Relaxed structures from a DFT study of Hf on Nb's site at the top of the slip by 1/2[1-11] on (110) in Nb (Im-3m)

They can include metastable forms and reference structures, such as a clean host or a free molecule. Learned potentials proposed many of the starting structures, and made any amorphous part.

A guest at one site (HfNb107), relaxed in r2SCAN with the slip held:
108
Lattice="7.6295 -5.3949 0 1.9074 10.7897 0 -1.4305 0 21.1812" pbc="T T T"
Nb 5.722 -4.049 1.079
Nb 1.907 -1.345 1.078
Nb 4.77 -1.35 1.077
Nb 7.625 -1.346 1.078
Nb 3.814 1.349 1.069
Nb 6.679 1.348 1.071
Nb 0.947 1.353 1.082
Nb 2.857 4.047 1.069
Nb 5.725 4.04 1.068
Nb 8.586 4.047 1.083
Nb 1.91 6.746 1.078
Nb 4.772 6.739 1.078
Nb 3.815 -2.699 3.416
Nb 6.665 -2.697 3.425
Nb -0.001 0.001 3.428
Nb 2.863 -0.004 3.416
Nb 5.721 0.001 3.407
Nb 1.907 2.703 3.408
Nb 4.768 2.696 3.402
Nb 7.628 2.693 3.409
Nb 0.954 5.396 3.419
Nb 3.817 5.392 3.406
Nb 6.673 5.397 3.419
Nb 2.872 8.093 3.421
Nb 4.771 -1.34 5.725
Nb 7.629 -1.348 5.742
Nb 3.817 1.343 5.712
Nb 0.965 1.351 5.722
Nb 6.679 1.369 5.726
Nb 2.859 4.024 5.721
Nb 8.571 4.043 5.72
Nb 5.718 4.054 5.715
Nb 1.909 6.74 5.737
Nb 4.768 6.738 5.723
Nb 5.725 -4.042 5.762
Nb 1.902 -1.352 5.752
Nb 3.815 -2.688 8.086
Nb 6.652 -2.576 8.093
Hf 0 -0.014 8.119
Nb 2.922 -0.044 8.101
Nb 5.745 0.085 8.072
Nb 1.888 2.632 8.079
Nb 4.772 2.705 8.065
Nb 7.647 2.758 8.083
Nb 3.793 5.318 8.072
Nb 0.951 5.389 8.075
Nb 6.617 5.452 8.106
Nb 2.881 7.959 8.086
Nb 5.25 -2.76 10.601
Nb 1.471 0.045 10.625
Nb 4.333 -0.023 10.591
Nb 7.164 -0.042 10.589
Nb 0.485 2.687 10.592
Nb 3.352 2.727 10.574
Nb 6.193 2.662 10.579
Nb 2.369 5.44 10.588
Nb 5.205 5.401 10.593
Nb 8.069 5.364 10.624
Nb 1.422 8.117 10.593
Nb 4.28 8.148 10.596
Nb 6.208 -1.368 12.937
Nb 3.342 -1.344 12.927
Nb 5.253 1.341 12.923
Nb 2.397 1.362 12.94
Nb 7.141 4.034 12.945
Nb 1.435 4.05 12.944
Nb 4.286 4.051 12.924
Nb 0.473 6.741 12.947
Nb 6.193 6.735 12.93
Nb 3.328 6.762 12.938
Nb -0.476 1.341 12.952
Nb 2.382 9.453 12.952
Nb 4.296 -0.003 15.246
Nb 3.338 2.696 15.24
Nb 6.202 2.697 15.244
Nb 5.241 5.397 15.248
Nb 5.242 -2.699 15.254
Nb 1.43 0.001 15.259
Nb 7.156 -0.001 15.253
Nb 0.473 2.698 15.256
Nb 2.382 5.396 15.252
Nb 8.105 5.396 15.262
Nb 1.434 8.094 15.261
Nb 4.292 8.094 15.254
Nb 3.34 -1.35 17.591
Nb 6.197 -1.346 17.591
Nb 2.385 1.346 17.589
Nb 5.246 1.349 17.583
Nb -0.48 1.352 17.6
Nb 1.429 4.046 17.591
Nb 4.294 4.043 17.585
Nb 7.152 4.048 17.594
Nb 0.478 6.746 17.595
Nb 3.34 6.74 17.594
Nb 6.197 6.743 17.594
Nb 2.385 9.443 17.603
Nb 5.243 -2.695 19.926
Nb 1.429 0.001 19.926
Nb 4.29 -0.002 19.92
Nb 7.154 0.002 19.922
Nb 0.474 2.7 19.924
Nb 3.337 2.694 19.916
Nb 6.202 2.697 19.922
Nb 2.387 5.395 19.921
Nb 5.244 5.392 19.924
Nb 8.105 5.396 19.931
Nb 1.434 8.092 19.928
Nb 4.291 8.091 19.929

A guest at one site (HfNb107), relaxed in r2SCAN with the slip held:
108
Lattice="7.6295 -5.3949 0 1.9074 10.7897 0 -1.4305 0 21.1812" pbc="T T T"
Nb 5.721 -4.039 1.077
Nb 1.916 -1.35 1.077
Nb 4.768 -1.348 1.076
Nb 7.621 -1.348 1.075
Nb 0.954 1.349 1.068
Nb 3.816 1.341 1.075
Nb 6.676 1.353 1.067
Nb 5.722 4.047 1.073
Nb 8.581 4.041 1.062
Nb 2.864 4.051 1.06
Nb 1.907 6.743 1.074
Nb 4.768 6.739 1.068
Nb 3.815 -2.697 3.411
Nb 6.693 -2.705 3.439
Nb -0.023 -0.03 3.368
Nb 2.844 0.009 3.44
Nb 5.722 0 3.41
Nb 1.93 2.727 3.367
Nb 4.769 2.699 3.41
Nb 7.628 2.701 3.417
Nb 0.956 5.396 3.41
Nb 3.816 5.393 3.416
Nb 6.675 5.393 3.411
Nb 2.859 8.09 3.412
Nb 5.665 -4.039 5.747
Nb 1.921 -1.406 5.74
Nb 4.769 -1.348 5.736
Nb 7.614 -1.292 5.739
Nb 3.871 1.343 5.746
Hf 0.954 1.35 5.744
Nb 6.683 1.356 5.74
Nb 2.849 4.019 5.744
Nb 5.723 4.047 5.732
Nb 8.595 4.073 5.748
Nb 1.907 6.742 5.73
Nb 4.761 6.736 5.74
Nb 3.822 -2.691 8.095
Nb 6.699 -2.704 8.077
Nb -0.015 -0.039 8.144
Nb 2.837 0.006 8.075
Nb 5.715 -0.003 8.093
Nb 1.923 2.733 8.144
Nb 4.772 2.704 8.095
Nb 7.627 2.695 8.086
Nb 0.955 5.407 8.093
Nb 3.817 5.398 8.086
Nb 6.673 5.392 8.096
Nb 2.86 8.077 8.092
Nb 5.252 -2.696 10.582
Nb 1.429 -0.004 10.603
Nb 4.285 -0.001 10.58
Nb 7.151 0 10.591
Nb 0.476 2.702 10.605
Nb 3.346 2.698 10.614
Nb 6.195 2.696 10.592
Nb 2.391 5.393 10.588
Nb 5.251 5.395 10.591
Nb 8.097 5.395 10.616
Nb 1.425 8.094 10.586
Nb 4.294 8.092 10.591
Nb 3.341 -1.352 12.932
Nb 6.196 -1.344 12.933
Nb 2.385 1.343 12.941
Nb 5.245 1.346 12.936
Nb -0.48 1.354 12.941
Nb 1.43 4.049 12.937
Nb 4.293 4.048 12.939
Nb 7.151 4.045 12.94
Nb 0.476 6.744 12.931
Nb 3.34 6.743 12.932
Nb 6.199 6.745 12.938
Nb 2.386 9.438 12.937
Nb 4.292 0 15.25
Nb 7.151 0.003 15.247
Nb 0.476 2.698 15.25
Nb 6.2 2.7 15.249
Nb 2.382 5.394 15.247
Nb 1.432 8.091 15.249
Nb 4.292 8.09 15.247
Nb 5.245 -2.695 15.252
Nb 1.432 -0.003 15.252
Nb 3.337 2.697 15.251
Nb 5.245 5.395 15.253
Nb 8.109 5.395 15.251
Nb 3.339 -1.35 17.593
Nb 6.198 -1.345 17.588
Nb -0.477 1.348 17.59
Nb 2.386 1.349 17.587
Nb 5.243 1.348 17.589
Nb 1.427 4.046 17.589
Nb 4.291 4.047 17.59
Nb 7.155 4.047 17.592
Nb 0.476 6.743 17.589
Nb 3.34 6.745 17.589
Nb 6.198 6.744 17.59
Nb 2.386 9.437 17.589
Nb 5.246 -2.699 19.916
Nb 1.431 0 19.915
Nb 4.29 0 19.927
Nb 7.151 0.001 19.92
Nb 0.475 2.695 19.919
Nb 3.338 2.698 19.919
Nb 6.2 2.699 19.919
Nb 2.383 5.393 19.919
Nb 5.244 5.396 19.921
Nb 8.109 5.397 19.921
Nb 1.432 8.09 19.921
Nb 4.293 8.093 19.929

A guest at one site (HfNb107), relaxed in r2SCAN with the slip held:
108
Lattice="7.6295 -5.3949 0 1.9074 10.7897 0 -1.4305 0 21.1812" pbc="T T T"
Nb 0.975 1.377 1.02
Nb 8.562 4.017 1.02
Nb 5.738 -4.053 1.091
Nb 1.892 -1.341 1.091
Nb 4.767 -1.348 1.069
Nb 7.629 -1.344 1.067
Nb 3.818 1.347 1.067
Nb 6.676 1.353 1.074
Nb 2.861 4.043 1.073
Nb 5.719 4.046 1.069
Nb 1.907 6.739 1.069
Nb 4.77 6.744 1.07
Nb 3.815 -2.698 3.426
Nb 6.662 -2.638 3.425
Hf 0 -0.001 3.414
Nb 2.922 0.004 3.426
Nb 5.73 0.011 3.423
Nb 1.893 2.676 3.422
Nb 4.768 2.697 3.424
Nb 7.643 2.719 3.424
Nb 0.954 5.396 3.423
Nb 3.807 5.384 3.423
Nb 6.615 5.391 3.426
Nb 2.876 8.033 3.425
Nb 5.737 -4.058 5.731
Nb 1.892 -1.338 5.732
Nb 6.676 1.35 5.746
Nb 2.86 4.043 5.745
Nb 4.77 -1.35 5.752
Nb 7.631 -1.348 5.753
Nb 3.817 1.349 5.753
Nb 0.973 1.374 5.792
Nb 5.719 4.046 5.753
Nb 8.564 4.023 5.794
Nb 1.907 6.744 5.754
Nb 4.768 6.745 5.752
Nb 3.816 -2.696 8.094
Nb 6.666 -2.7 8.09
Nb -0.001 0 8.099
Nb 2.867 -0.004 8.089
Nb 5.727 0.002 8.095
Nb 1.912 2.696 8.103
Nb 4.768 2.696 8.093
Nb 7.622 2.699 8.103
Nb 0.954 5.396 8.091
Nb 3.813 5.393 8.096
Nb 6.669 5.398 8.091
Nb 2.87 8.095 8.09
Nb 5.244 -2.698 10.592
Nb 1.431 0.002 10.591
Nb 4.289 0 10.589
Nb 7.153 -0.002 10.592
Nb 0.473 2.697 10.593
Nb 3.338 2.701 10.592
Nb 6.201 2.695 10.592
Nb 2.383 5.397 10.591
Nb 5.247 5.393 10.59
Nb 8.106 5.395 10.592
Nb 1.437 8.094 10.594
Nb 4.29 8.091 10.59
Nb 3.337 -1.347 12.931
Nb 6.198 -1.347 12.933
Nb -0.477 1.349 12.933
Nb 2.383 1.349 12.933
Nb 5.246 1.351 12.93
Nb 1.43 4.045 12.933
Nb 4.291 4.045 12.932
Nb 7.155 4.045 12.932
Nb 0.478 6.743 12.934
Nb 3.337 6.742 12.932
Nb 6.199 6.743 12.933
Nb 2.385 9.44 12.934
Nb 5.243 -2.694 15.245
Nb 1.431 0 15.244
Nb 4.289 0.001 15.244
Nb 7.152 0 15.247
Nb 0.475 2.698 15.247
Nb 3.338 2.698 15.246
Nb 6.2 2.699 15.247
Nb 2.385 5.394 15.246
Nb 5.245 5.395 15.244
Nb 8.107 5.395 15.246
Nb 1.433 8.088 15.246
Nb 4.292 8.091 15.248
Nb 3.337 -1.348 17.591
Nb 6.195 -1.348 17.587
Nb -0.478 1.346 17.584
Nb 2.385 1.347 17.585
Nb 5.245 1.352 17.586
Nb 1.428 4.043 17.587
Nb 4.292 4.048 17.586
Nb 7.155 4.048 17.585
Nb 0.478 6.742 17.587
Nb 3.34 6.743 17.592
Nb 6.2 6.745 17.579
Nb 2.385 9.439 17.58
Nb 5.235 -2.696 19.92
Nb 1.434 -0.01 19.92
Nb 4.292 0.004 19.915
Nb 7.152 0 19.919
Nb 0.48 2.701 19.906
Nb 3.338 2.698 19.918
Nb 6.196 2.694 19.907
Nb 2.383 5.391 19.916
Nb 5.243 5.405 19.921
Nb 8.108 5.395 19.91
Nb 1.44 8.09 19.921
Nb 4.291 8.092 19.921

A guest at one site (HfNb107), relaxed in r2SCAN with the slip held:
108
Lattice="7.6295 -5.3949 0 1.9074 10.7897 0 -1.4305 0 21.1812" pbc="T T T"
Nb 5.655 -4.046 1.08
Nb 1.923 -1.411 1.079
Nb 4.768 -1.348 1.08
Nb 7.612 -1.286 1.079
Hf 0.953 1.349 1.078
Nb 3.881 1.35 1.079
Nb 6.686 1.36 1.081
Nb 2.847 4.021 1.078
Nb 5.723 4.046 1.08
Nb 8.598 4.07 1.081
Nb 1.908 6.742 1.079
Nb 4.76 6.732 1.081
Nb 3.814 -2.695 3.436
Nb 6.689 -2.704 3.414
Nb 2.848 0.007 3.412
Nb 5.723 0 3.435
Nb 4.772 2.699 3.434
Nb 7.63 2.7 3.43
Nb 0.955 5.397 3.434
Nb 3.813 5.392 3.429
Nb 6.674 5.397 3.436
Nb 2.859 8.088 3.435
Nb -0.019 -0.025 3.481
Nb 1.926 2.72 3.48
Nb 5.718 -4.039 5.746
Nb 1.916 -1.349 5.745
Nb 4.768 -1.349 5.749
Nb 7.62 -1.349 5.744
Nb 3.82 1.343 5.745
Nb 6.677 1.354 5.75
Nb 5.723 4.047 5.748
Nb 1.907 6.742 5.747
Nb 0.953 1.348 5.756
Nb 2.864 4.05 5.756
Nb 8.58 4.042 5.758
Nb 4.768 6.739 5.75
Nb 3.815 -2.696 8.087
Nb 6.674 -2.697 8.095
Nb 0.002 0 8.093
Nb 2.862 0 8.095
Nb 5.721 0.002 8.085
Nb 1.907 2.695 8.091
Nb 4.77 2.697 8.091
Nb 7.633 2.7 8.09
Nb 0.95 5.395 8.089
Nb 3.812 5.392 8.09
Nb 6.674 5.396 8.093
Nb 2.866 8.09 8.09
Nb 5.243 -2.698 10.59
Nb 1.432 0 10.591
Nb 4.293 -0.001 10.588
Nb 7.152 0.001 10.586
Nb 0.477 2.699 10.588
Nb 3.339 2.696 10.588
Nb 6.199 2.699 10.588
Nb 2.383 5.395 10.585
Nb 5.245 5.393 10.59
Nb 8.107 5.396 10.588
Nb 1.431 8.095 10.587
Nb 4.291 8.089 10.587
Nb 3.338 -1.349 12.932
Nb 6.199 -1.347 12.928
Nb -0.478 1.348 12.93
Nb 2.386 1.348 12.928
Nb 5.245 1.348 12.928
Nb 1.43 4.046 12.929
Nb 4.291 4.045 12.93
Nb 7.153 4.046 12.931
Nb 0.477 6.744 12.929
Nb 3.339 6.745 12.928
Nb 6.197 6.744 12.929
Nb 2.385 9.439 12.928
Nb 5.246 -2.698 15.238
Nb 1.431 0 15.237
Nb 4.291 0 15.248
Nb 7.15 0.001 15.242
Nb 0.475 2.696 15.241
Nb 3.338 2.696 15.241
Nb 6.199 2.699 15.243
Nb 2.383 5.393 15.241
Nb 5.244 5.396 15.243
Nb 8.108 5.396 15.242
Nb 1.432 8.092 15.243
Nb 4.292 8.092 15.249
Nb 3.338 -1.35 17.584
Nb 6.188 -1.348 17.586
Nb -0.476 1.349 17.576
Nb 2.387 1.339 17.586
Nb 5.246 1.353 17.58
Nb 4.291 4.046 17.584
Nb 7.15 4.041 17.573
Nb 1.434 4.052 17.572
Nb 0.476 6.744 17.583
Nb 3.336 6.738 17.581
Nb 6.197 6.753 17.587
Nb 2.395 9.441 17.586
Nb 5.261 -2.705 19.939
Nb 1.415 0.009 19.938
Nb 4.291 -0.001 19.913
Nb 7.154 0.003 19.912
Nb 0.498 2.724 19.867
Nb 3.34 2.697 19.911
Nb 6.199 2.699 19.92
Nb 2.386 5.393 19.919
Nb 5.242 5.394 19.914
Nb 8.084 5.368 19.867
Nb 1.43 8.09 19.912
Nb 4.292 8.094 19.914

A guest at one site (HfNb107), relaxed in r2SCAN with the slip held:
108
Lattice="7.6295 -5.3949 0 1.9074 10.7897 0 -1.4305 0 21.1812" pbc="T T T"
Nb 5.723 -4.045 1.093
Nb 1.885 -1.374 1.137
Nb 7.629 -1.352 1.091
Nb 4.751 -1.339 1.067
Nb 0.971 1.339 1.066
Nb 6.679 1.348 1.093
Nb 3.836 1.377 1.137
Nb 2.863 4.05 1.092
Nb 5.722 4.043 1.086
Nb 8.58 4.046 1.094
Nb 1.909 6.745 1.087
Nb 4.767 6.741 1.094
Nb 3.824 -2.697 3.429
Nb 6.676 -2.698 3.429
Nb -0.004 0.008 3.428
Nb 2.86 0.001 3.438
Nb 5.725 -0.009 3.428
Nb 1.899 2.699 3.428
Nb 4.771 2.702 3.442
Nb 7.629 2.696 3.431
Nb 0.956 5.397 3.432
Nb 3.815 5.395 3.431
Nb 6.675 5.392 3.434
Nb 2.858 8.089 3.442
Nb 5.722 -4.047 5.742
Nb 7.629 -1.35 5.739
Nb 1.908 -1.346 5.747
Nb 3.813 1.347 5.747
Nb 6.677 1.347 5.745
Nb 2.86 4.048 5.744
Nb 5.723 4.044 5.746
Nb 8.581 4.046 5.746
Nb 1.908 6.745 5.746
Nb 4.772 6.743 5.746
Nb 4.768 -1.348 5.751
Nb 0.953 1.349 5.75
Nb 3.816 -2.697 8.089
Nb 6.676 -2.699 8.085
Nb -0.001 -0.001 8.09
Nb 2.86 0.002 8.086
Nb 5.724 -0.001 8.087
Nb 1.907 2.7 8.087
Nb 4.765 2.697 8.086
Nb 7.629 2.695 8.088
Nb 0.954 5.395 8.086
Nb 3.815 5.397 8.087
Nb 6.677 5.393 8.089
Nb 2.862 8.093 8.085
Nb 5.246 -2.696 10.586
Nb 1.432 -0.002 10.585
Nb 4.293 0.001 10.581
Nb 7.151 0.002 10.582
Nb 0.476 2.697 10.582
Nb 3.337 2.696 10.586
Nb 6.199 2.7 10.583
Nb 2.383 5.392 10.584
Nb 5.245 5.394 10.585
Nb 8.104 5.396 10.584
Nb 1.434 8.093 10.584
Nb 4.292 8.09 10.584
Nb 3.339 -1.349 12.921
Nb 6.199 -1.348 12.929
Nb -0.477 1.348 12.92
Nb 2.384 1.346 12.924
Nb 5.247 1.349 12.924
Nb 1.427 4.046 12.925
Nb 4.291 4.044 12.925
Nb 7.152 4.048 12.926
Nb 0.476 6.746 12.925
Nb 3.339 6.741 12.926
Nb 6.199 6.745 12.931
Nb 2.386 9.442 12.924
Nb 5.245 -2.697 15.242
Nb 1.432 -0.001 15.233
Nb 4.295 -0.008 15.243
Nb 7.153 0.003 15.237
Nb 0.468 2.697 15.242
Nb 3.341 2.701 15.228
Nb 6.199 2.699 15.24
Nb 2.383 5.394 15.24
Nb 5.243 5.392 15.239
Nb 8.104 5.404 15.243
Nb 1.428 8.088 15.229
Nb 4.3 8.091 15.243
Nb 2.407 1.374 17.534
Nb 2.363 9.412 17.533
Nb 6.199 -1.35 17.578
Nb 3.321 -1.339 17.605
Nb -0.46 1.339 17.604
Nb 5.248 1.349 17.577
Nb 1.432 4.049 17.577
Nb 4.29 4.045 17.584
Nb 7.149 4.047 17.578
Nb 0.477 6.747 17.584
Nb 3.336 6.74 17.578
Nb 6.2 6.747 17.58
Nb 5.245 -2.697 19.926
Hf 1.431 0 19.926
Nb 4.359 0.002 19.927
Nb 7.161 0.008 19.925
Nb 3.323 2.674 19.925
Nb 6.199 2.697 19.926
Nb 0.461 2.759 19.924
Nb 2.384 5.395 19.926
Nb 5.237 5.386 19.927
Nb 8.039 5.393 19.925
Nb 4.307 8.031 19.928
Nb 1.446 8.115 19.927
